Relaxed crystal structures

LiHg (Pm-3m), relaxed in PBE:
{"group": "Pm-3m", "cell": {"a": 3.34}, "sites": [["Li", "1a", 0, 0, 0], ["Hg", "1b", 0.5, 0.5, 0.5]]}

Cs2PtHg (Cmcm), relaxed in PBE:
{"group": "Cmcm", "cell": {"a": 10.513, "b": 8.785, "c": 6.797}, "sites": [["Hg", "4a", 0, 0, 0], ["Pt", "4c", 0, 0.2493, 0.25], ["Cs", "8g", 0.179, 0.6358, 0.25]]}

Ba2HgSn (Fm-3m), relaxed in PBE:
{"group": "Fm-3m", "cell": {"a": 8.48}, "sites": [["Hg", "4a", 0, 0, 0], ["Sn", "4b", 0.5, 0.5, 0.5], ["Ba", "8c", 0.25, 0.25, 0.25]]}

KBaHgBi (F-43m), relaxed in PBE:
{"group": "F-43m", "cell": {"a": 8.478}, "sites": [["Hg", "4a", 0, 0, 0], ["Bi", "4b", 0.5, 0.5, 0.5], ["Ba", "4c", 0.25, 0.25, 0.25], ["K", "4d", 0.75, 0.75, 0.75]]}
